Relaxed structures: amorphous Zn80In15Ga5 oxide

A learned potential made each cell by melting and quenching, and DFT then relaxed it at 0 K.

A cell of the glass, with its volume free (Ga3In7O53Zn38), relaxed in r2SCAN+rVV10:
101
Lattice="10.795 0 0 0 10.795 0 0 0 10.795" pbc="T T T"
Zn 7.285 0.9 0.095
O 9.137 4.736 0.065
O 4.012 2.892 0.185
O 1.526 0.404 0.257
Zn 4.662 9.459 0.415
Zn 2.21 2.214 0.589
O 6.953 2.657 0.713
In 4.624 6.603 0.794
O 10.399 8.931 0.837
O 5.628 0.173 0.999
In 8.302 8.415 1.086
O 9.792 1.587 1.22
In 1.423 8.147 1.335
O 1.014 6.006 1.423
Ga 5.294 3.718 1.537
O 3.479 8.389 1.601
Zn 9.89 5.537 1.727
O 6.045 7.557 2.126
Zn 8.208 3.128 2.187
O 4.064 5.176 2.291
O 1.905 2.872 2.396
Zn 2.129 4.827 2.558
O 7.996 9.752 2.574
Zn 9.048 0.462 2.655
O 6.798 4.407 2.677
O 8.89 6.885 2.725
Zn 5.997 0.765 2.753
Zn 0.15 2.324 2.797
O 9.85 3.963 2.936
O 4.913 2.465 2.967
Zn 4.682 8.601 3.193
O 7.639 1.683 3.466
In 6.964 6.281 3.505
O 1.024 8.322 3.498
Zn 3.166 2.563 3.818
O 10.45 0.885 3.957
Zn 0.542 10.084 3.976
O 5.582 10.129 4.029
Zn 10.096 7.557 4.155
Zn 6.195 3.223 4.33
Zn 4.105 5.631 4.337
Zn 7.441 9.322 4.324
O 2.67 4.412 4.674
O 3.856 7.539 4.654
Zn 9.758 4.4 4.802
O 5.865 5.028 5.09
O 6.791 7.652 5.117
Zn 8.211 1.537 5.306
Zn 2.143 8.127 5.347
O 9.227 8.936 5.342
Zn 4.997 0.504 5.447
O 10.46 6.066 5.378
O 3.318 1.613 5.484
O 6.232 1.929 5.841
O 1.234 9.815 5.79
O 8.806 3.326 5.938
Zn 5.09 8.079 6.127
Zn 3.154 3.379 6.413
Zn 2.564 0.164 6.543
Zn 8.197 7.849 6.549
Zn 10.301 10.194 6.615
O 4.301 9.853 6.651
O 8.812 0.634 6.883
In 0.919 5.586 6.937
In 6.325 5.101 7.11
O 1.434 3.67 7.24
O 2.041 7.326 7.186
Zn 6.028 2.339 7.709
Zn 8.927 2.553 7.699
O 4.605 3.765 7.715
O 5.172 6.821 7.684
O 7.877 6.429 7.79
O 6.938 9.036 7.828
O 1.816 0.716 8.197
Zn 5.368 10.203 8.219
O 7.377 3.7 8.36
Zn 8.244 10.36 8.437
O 10.244 9.579 8.516
Zn 0.977 2.398 8.578
Zn 0.604 8.077 8.572
Zn 3.458 7.328 8.733
O 0.144 6.166 8.877
Ga 6.569 7.552 8.934
O 6.342 0.969 8.977
O 9.923 1.832 9.182
Zn 9.091 6.101 9.358
Zn 4.176 4.291 9.54
Ga 2.273 10.378 9.562
O 4.071 10.537 9.637
O 2.036 8.547 9.828
O 3.156 5.87 10.028
O 5.081 7.986 10.007
O 1.137 3.432 10.293
Zn 7.335 4.141 10.256
Zn 1.318 5.352 10.299
O 7.828 7.23 10.294
Zn 4.867 1.353 10.354
O 8.278 10.202 10.424
In 10.308 10.765 10.482
Zn 10.045 3.05 10.702
O 5.668 4.938 10.788

A cell of the glass, with its volume free (Ga2In8O54Zn39), relaxed in r2SCAN+rVV10:
103
Lattice="10.865 0 0 0 10.865 0 0 0 10.865" pbc="T T T"
O 2.127 2.027 0.029
O 10.087 0.115 0.207
Zn 8.765 1.572 0.268
Zn 5.695 0.684 0.435
In 4.508 3.328 0.43
O 9.94 3.141 0.711
O 6.62 3.823 0.663
O 5.623 6.827 0.733
O 2.494 7.283 0.869
Zn 8.547 4.545 0.975
Zn 7.806 7.781 1.248
Zn 5.279 8.662 1.238
O 1.642 10.318 1.264
O 7.33 0.896 1.411
In 1.189 3.566 1.385
Zn 3.862 6.133 1.543
O 9.732 8.404 1.491
Zn 2.816 0.939 1.666
O 3.291 4.312 1.783
O 4.628 1.668 1.883
Ga 2.307 8.729 1.961
In 10.57 10.183 2.149
O 8.279 6.05 2.162
Zn 6.72 2.579 2.33
Zn 6.382 5.591 2.528
O 3.956 9.319 2.494
O 6.813 8.95 2.671
O 0.367 4.994 2.818
In 10.321 6.867 2.782
O 1.925 2.217 2.886
Zn 6.619 0.008 3.147
O 4.815 6.566 3.257
O 1.029 8.337 3.259
Zn 3.825 3.162 3.485
O 5.956 3.966 3.482
O 10.371 0.365 3.845
O 7.359 1.603 3.981
In 4.785 8.43 4.234
Zn 7.79 8.459 4.263
Zn 0.96 1.498 4.373
Ga 0.944 4.542 4.545
O 9.451 7.651 4.509
Zn 3.852 5.749 4.67
O 2.714 4.274 4.762
O 5.354 10.388 4.776
Zn 8.884 0.828 4.914
O 4.623 2.417 5.233
Zn 1.306 7.915 5.156
Zn 3.933 0.658 5.269
In 6.657 3.032 5.368
O 0.132 3.068 5.367
O 3.212 7.64 5.394
O 0.414 6.049 5.5
Zn 9.209 6.125 5.59
O 6.397 7.856 5.611
O 8.293 9.913 5.59
O 2.146 0.801 5.742
O 7.909 4.779 5.852
Zn 6.485 9.784 6.311
O 4.68 5.426 6.413
O 8.439 1.874 6.487
Zn 9.349 3.551 6.515
Zn 6.486 6.121 6.569
Zn 4.125 3.582 6.75
O 0.851 8.949 6.801
In 9.631 8.961 6.864
Zn 0.993 2.696 7.169
Zn 3.616 6.854 7.164
Zn 1.422 10.776 7.242
O 9.405 6.971 7.43
O 6.035 3.172 7.493
Zn 0.273 5.962 7.511
O 10.591 4.105 7.885
O 2.703 3.095 7.959
O 5.912 10.481 7.97
Zn 9.169 1.117 8.176
O 1.995 6.3 8.202
O 0.263 1.167 8.269
Zn 6.305 1.468 8.351
O 6.578 6.134 8.511
O 8.887 10.049 8.493
Zn 1.927 8.378 8.592
O 3.96 7.99 8.707
O 2.531 10.602 8.922
Zn 4.327 9.854 9.04
Zn 2.592 4.68 9.145
Zn 8.377 6.719 9.062
Zn 3.123 1.657 9.182
In 6.791 4.111 9.288
Zn 7.112 9.607 9.322
O 7.93 2.074 9.394
Zn 5.099 6.682 9.707
O 0.387 8.185 9.692
O 4.949 1.783 9.846
Zn 10.283 3.951 9.762
O 4.438 4.773 9.775
O 8.65 5.023 9.931
Zn 0.921 0.556 10.189
O 8.009 8.19 10.245
Zn 9.745 9.195 10.248
O 1.106 4.803 10.495
Zn 1.101 6.693 10.549
O 5.541 9.792 10.579

A cell of the glass, with its volume free (Ga3In7O54Zn39), relaxed in r2SCAN+rVV10:
103
Lattice="10.8763 0 0 0 10.8763 0 0 0 10.8763" pbc="T T T"
Zn 1.577 0.791 0.137
Ga 3.263 6.644 0.105
O 3.855 9.971 0.228
O 1.064 9.749 0.325
O 5.059 6.941 0.451
O 9.333 8.976 0.456
Zn 6.691 2.386 0.577
O 9.742 4.254 0.658
Zn 0.515 5.24 0.817
Zn 8.888 7.186 1.022
O 0.041 1.515 1.144
O 2.809 1.941 1.105
O 8.425 0.599 1.228
Zn 6.069 5.468 1.337
O 5.517 0.987 1.504
Zn 10.144 10.62 1.554
O 10.675 6.755 1.802
O 2.71 7.322 1.795
Zn 0.933 8.329 1.78
In 4.461 8.729 1.803
O 6.533 9.076 1.973
O 7.712 6.099 2.185
Ga 3.884 1.074 2.312
O 7.232 3.015 2.305
Zn 8.643 4.293 2.361
Zn 0.455 2.757 2.499
O 1.403 4.466 2.512
In 7.086 0.099 2.66
O 4.839 5.027 2.821
Zn 2.943 5.51 2.789
O 0.128 9.666 3.044
O 3.353 10.316 3.085
Zn 6.959 7.611 3.26
Zn 10.817 5.56 3.468
In 5.811 3.372 3.687
O 9.95 3.732 3.683
O 4.08 2.249 3.768
O 4.902 7.835 3.791
O 1.076 1.767 4.171
O 8.753 0.586 4.287
In 1.431 10.591 4.328
Zn 9.517 9.537 4.396
O 6.026 0.117 4.497
O 8.311 8.123 4.454
Zn 4.697 6.085 4.645
Zn 9.968 2.154 4.866
In 2.565 3.023 4.922
O 2.968 5.083 4.879
In 4.547 9.579 4.895
O 0.051 6.607 5.012
O 7.055 2.848 5.248
Ga 7.333 1.04 5.435
O 6.37 5.83 5.463
Zn 9.161 6.899 5.685
O 2.746 10.088 5.793
Zn 1.514 5.882 5.95
O 10.702 9.893 5.959
Zn 7.238 4.414 6.46
O 10.35 2.164 6.744
Zn 6.612 7.307 6.701
O 5.229 8.749 6.709
O 2.991 2.287 6.804
O 2.343 7.348 6.886
O 8.868 5.384 7.017
Zn 1.112 8.84 6.991
O 7.555 0.41 7.143
O 8.286 8.134 7.212
Zn 9.094 9.892 7.2
Zn 2.916 0.357 7.343
Zn 10.088 3.934 7.495
O 1.024 4.802 7.624
O 6.354 3.382 7.845
Zn 4.023 7.518 7.757
Zn 6.067 10.119 7.792
Zn 4.759 2.335 7.898
Zn 0.126 0.95 8.126
O 4.583 0.46 8.322
Zn 2.072 3.321 8.251
O 5.57 6.493 8.34
Zn 7.699 2.022 8.394
Zn 9.107 6.857 8.442
O 1.542 10.305 8.353
Zn 1.463 6.428 8.625
O 10.866 7.678 8.587
O 9.628 10.624 8.966
O 9.082 3.188 9.107
Zn 5.49 4.705 9.066
O 3.841 3.602 9.158
O 1.105 2.108 9.501
O 2.872 7.593 9.472
O 6.435 9.347 9.56
Zn 10.652 9.105 9.841
Zn 2.537 9.485 9.828
O 6.806 1.212 9.928
Zn 6.377 7.456 9.882
O 8.146 6.557 10.094
Zn 8.273 4.617 10.203
Zn 5.184 0.131 10.271
In 8.034 10.356 10.398
Zn 10.256 2.582 10.542
O 6.398 4.237 10.743
O 2.153 5.187 10.668
Zn 2.969 3.385 10.827

A cell of the glass, with its volume free (Ga2In8O55Zn40), relaxed in r2SCAN+rVV10:
105
Lattice="10.8824 0 0 0 10.8824 0 0 0 10.8824" pbc="T T T"
Zn 6.774 5.488 0.237
Zn 2.457 10.067 0.18
O 5.875 1.537 0.265
O 0.69 5.343 0.359
Ga 7.694 1.268 0.597
O 3.131 3.797 0.693
O 7.705 10.266 0.654
O 6.685 7.448 0.82
Zn 5.548 10.57 0.916
O 2.794 0.913 1.078
Zn 4.789 2.906 1.222
In 1.554 7.184 1.303
O 10.292 7.738 1.268
Zn 9.204 4.037 1.353
O 10.683 2.799 1.469
O 10.587 0.119 1.575
Zn 1.406 3.79 1.635
Zn 9.386 9.486 1.596
O 6.022 4.398 1.658
O 3.791 6.95 1.806
O 2.18 9.192 1.929
O 8.099 2.267 2.088
Zn 4.937 5.631 2.632
Zn 6.731 8.097 2.641
O 5.4 9.661 2.627
In 1.787 0.238 2.717
O 8.862 5.205 2.815
O 5.126 2.204 3.011
Zn 3.79 8.547 2.973
In 9.89 1.583 3.059
Zn 6.774 3.332 3.144
In 9.754 6.988 3.235
O 8.497 8.696 3.302
O 1 6.817 3.387
Zn 5.215 0.368 3.734
O 1.718 3.296 3.672
O 6.113 6.723 3.84
Zn 1.843 5.194 4.114
O 3.827 4.913 4.163
O 3.304 0.559 4.251
O 0.608 0.719 4.293
In 3.667 2.778 4.358
O 8.919 0.311 4.472
O 9.869 2.971 4.691
Zn 8.869 4.58 4.67
O 3.484 8.014 4.804
Zn 7.558 9.867 4.785
O 7.201 3.579 5.004
O 6.474 0.633 5.159
Zn 4.604 6.379 5.155
Zn 1.559 7.778 5.195
Zn 0.663 2.459 5.347
O 9.179 6.408 5.417
Zn 10.313 10.345 5.398
Zn 8.157 1.872 5.522
Zn 7.274 6.872 5.456
O 1.324 5.87 5.854
O 6.511 8.659 5.917
Zn 2.361 10.85 5.883
O 0.939 9.418 6.061
O 4.49 2.708 6.309
Zn 4.561 8.736 6.286
Zn 6.06 3.918 6.55
O 5.915 5.857 6.53
Zn 5.418 0.938 6.686
O 1.686 1.696 6.791
Zn 10.487 6.053 6.874
O 4.026 10.456 6.954
O 8.882 9.917 7.099
O 8.969 2.127 7.284
Zn 2.414 6 7.398
O 3.743 7.412 7.58
Zn 3.083 2.848 7.671
Zn 7.022 9.348 7.673
O 0.713 7.336 8.019
Zn 5.519 6.569 8.242
O 6.71 0.422 8.266
Ga 8.645 0.655 8.314
O 10.199 4.811 8.293
In 10.372 8.954 8.286
Zn 0.968 0.865 8.396
O 6.558 3.585 8.406
O 2.529 4.497 8.562
Zn 2.338 8.249 8.692
In 8.58 3.669 8.78
Zn 3.974 10.604 8.863
O 6.21 8.254 9.002
O 3.906 1.7 9.056
O 10.247 10.881 9.138
Zn 5.833 2.029 9.225
O 1.974 10.109 9.166
Zn 0.738 4.288 9.48
O 9.16 7.851 9.528
O 0.928 2.327 9.729
O 8.673 1.86 10.035
O 5.155 5.771 9.982
Zn 3.294 5.233 10.248
O 2.661 7.22 10.328
Zn 7.619 8.562 10.364
Zn 2.695 2.153 10.518
O 8.541 4.894 10.617
Zn 9.884 6.42 10.595
O 4.379 9.728 10.551
In 4.733 7.687 10.831
Zn 10.55 1.336 10.878

A cell of the glass, with its volume free (Ga2In6O50Zn38), relaxed in r2SCAN+rVV10:
96
Lattice="10.7746 0 0 0 10.7746 0 0 0 10.7746" pbc="T T T"
O 4.188 0.762 0.176
O 9.055 2.644 0.166
O 1.397 2.135 0.308
O 9.71 5.331 0.393
In 5.961 6.857 0.379
O 6.417 4.712 0.609
Zn 8.976 10.18 0.738
O 1.935 9.52 0.774
Zn 0.831 0.47 0.958
O 9.73 8.391 1.285
Zn 3.801 9.041 1.329
O 4.167 3.221 1.446
O 1.388 4.642 1.442
Zn 8.811 1.938 1.928
Zn 2.217 2.98 1.893
Zn 4.438 1.341 2.045
O 7.28 6.881 1.967
O 4.181 7.067 1.956
O 10.053 0.523 2.101
Zn 0.72 8.659 2.064
Zn 10.583 5.56 2.16
O 7.525 9.877 2.188
Zn 2.624 5.911 2.34
Zn 7.472 4.983 2.512
Ga 8.324 8.25 2.551
O 4.448 10.263 2.738
O 1.009 6.93 2.897
O 7.734 2.92 3.11
Zn 4.779 4.09 3.051
O 1.969 1.551 3.283
O 9.274 5.082 3.526
Zn 6.244 10.096 3.552
Zn 0.229 0.518 3.84
Zn 4.989 7.251 3.75
O 1.274 9.635 3.766
O 4.712 2.229 3.88
O 3.013 4.607 3.883
O 5.973 5.387 3.877
Zn 2.954 10.636 3.896
O 8.909 8.048 4.26
Zn 6.482 2.138 4.49
Zn 2.892 2.734 4.598
Zn 1.461 7.85 4.555
In 9.227 3.284 4.718
O 5.846 8.615 4.858
O 3.326 7.301 5.012
O 9.858 1.381 5.057
O 6.901 0.418 5.209
In 9.585 6.349 5.241
Ga 6.474 5.092 5.636
Zn 3.304 5.414 5.604
Zn 7.583 8.402 5.67
O 3.612 10.439 5.768
O 7.295 3.394 5.855
O 10.129 4.537 6.128
O 0.379 7.405 6.06
Zn 5.588 10.28 6.225
Zn 8.69 0.471 6.307
O 7.608 6.419 6.327
Zn 3.449 8.619 6.336
O 2.316 2.485 6.351
O 4.946 4.832 6.54
Zn 2.644 0.759 6.938
O 8.476 9.466 6.968
O 2.493 5.372 7.418
Zn 6.966 2.922 7.73
O 8.977 1.782 7.844
Zn 9.581 3.794 7.783
In 1.171 6.813 7.817
Zn 2.015 3.537 7.882
O 5.484 9.653 8.011
O 2.685 8.367 8.122
Zn 4.289 4.985 8.343
Zn 7.218 6.239 8.285
O 1.886 0.543 8.636
O 7.927 4.454 8.596
Zn 8.002 9.1 8.71
O 0.362 3.381 8.848
Zn 4.514 8.132 8.829
Zn 0.019 1.429 8.938
O 5.337 6.393 9.08
O 3.64 3.418 9.213
O 6.253 2.06 9.293
O 0.225 7.667 9.364
In 1.321 9.444 9.509
Zn 8.204 1.513 9.642
O 7.799 7.455 9.685
In 5.645 10.709 9.839
Zn 2.907 1.773 9.931
O 7.689 10.466 10.06
O 10.446 10.654 10.073
Zn 5.196 3.335 10.546
Zn 9.538 7.139 10.526
Zn 8.131 4.354 10.556
O 5.036 8.734 10.631
Zn 0.228 3.791 10.773

A cell of the glass, with its volume free (Ga3In7O53Zn38), relaxed in r2SCAN+rVV10:
101
Lattice="10.7108 0 0 0 10.7108 0 0 0 10.7108" pbc="T T T"
Zn 6.99 10.398 0.047
O 2.832 10.588 0.072
O 0.528 1.375 0.465
O 10.107 6.613 0.634
O 2.096 7.358 0.557
Zn 3.246 4.203 0.764
Zn 6.113 4.418 1.007
In 9.721 10.559 1.048
O 4.53 5.557 1.127
Zn 6.845 7.688 1.146
O 3.433 2.324 1.16
Zn 8.908 5.239 1.216
O 5.76 0.544 1.306
O 1.363 4.345 1.281
Ga 0.561 7.99 1.251
O 4.984 8.327 1.343
O 7.916 9.313 1.355
Ga 2.136 0.951 1.468
Zn 0.001 2.922 1.496
O 7.238 5.951 1.906
Zn 4.849 1.801 2.432
O 6.23 3.191 2.454
O 9.381 3.85 2.506
O 0.008 9.127 2.516
O 8.91 1.03 2.551
Ga 4.111 9.18 2.704
Zn 7.138 10.634 2.737
O 2.965 10.603 2.779
O 1.275 1.954 3.004
Zn 4.376 6.32 2.953
Zn 2.018 3.782 3.159
Zn 7.895 2.663 3.269
O 3.168 7.75 3.432
O 3.702 4.604 3.689
O 5.614 9.742 3.78
Zn 10.355 1.355 3.917
Zn 7.416 5.824 3.885
Zn 10.011 8.482 4.142
Zn 5.325 3.68 4.208
O 4.317 1.932 4.318
Zn 9.995 4.578 4.255
Zn 2.659 0.793 4.419
O 9.218 6.274 4.533
O 5.695 6.55 4.543
O 7.319 1.138 4.656
O 7.111 4.049 4.846
O 1.158 4.539 4.817
Zn 6.292 8.363 4.946
O 10.259 10.464 4.925
Zn 5.492 0.575 5.038
Zn 2.299 7.887 5.1
O 8.215 8.526 5.133
O 9.833 2.797 5.263
Zn 2.993 5.025 5.42
Zn 8.377 10.381 5.422
O 2.817 9.65 5.796
O 0.399 8.039 5.893
O 1.746 1.367 6.02
Zn 8.384 2.131 6.274
In 0.905 3.21 6.432
O 3.089 6.633 6.42
In 0.889 10.125 6.442
Zn 5.048 6.558 6.488
In 9.242 7.206 6.512
Zn 7.103 4.396 6.703
O 3.127 3.68 6.815
O 4.879 0.49 6.857
O 5.727 8.356 6.877
Zn 3.443 1.72 6.953
O 8.324 0.346 7.208
Zn 4.078 9.367 7.293
O 8.481 5.566 7.555
O 7.208 2.707 7.725
Zn 6.527 0.823 7.814
O 5.668 5.234 7.765
Zn 2.175 6.667 8.112
O 8.732 8.45 8.318
O 0.187 3.108 8.353
O 0.645 10.659 8.416
Zn 6.731 8.593 8.516
In 4.242 3.939 8.628
Zn 9.832 4.647 8.723
Zn 9.397 10.45 8.682
O 0.38 6.236 8.767
O 3.151 8.335 8.764
O 3.179 2.036 8.933
Zn 7.118 5.689 9.123
O 5.848 10.359 9.23
Zn 1.205 1.698 9.29
O 3.072 5.411 9.549
Zn 9.814 7.554 9.616
Zn 7.643 2.612 9.686
Zn 1.796 9.461 9.655
O 6.297 7.246 9.901
O 8.513 0.834 10.127
O 5.656 3.113 10.101
O 8.351 4.439 10.119
In 4.497 1.083 10.32
In 4.09 7.24 10.488
O 10.707 9.136 10.494
Zn 1.189 5.7 10.586
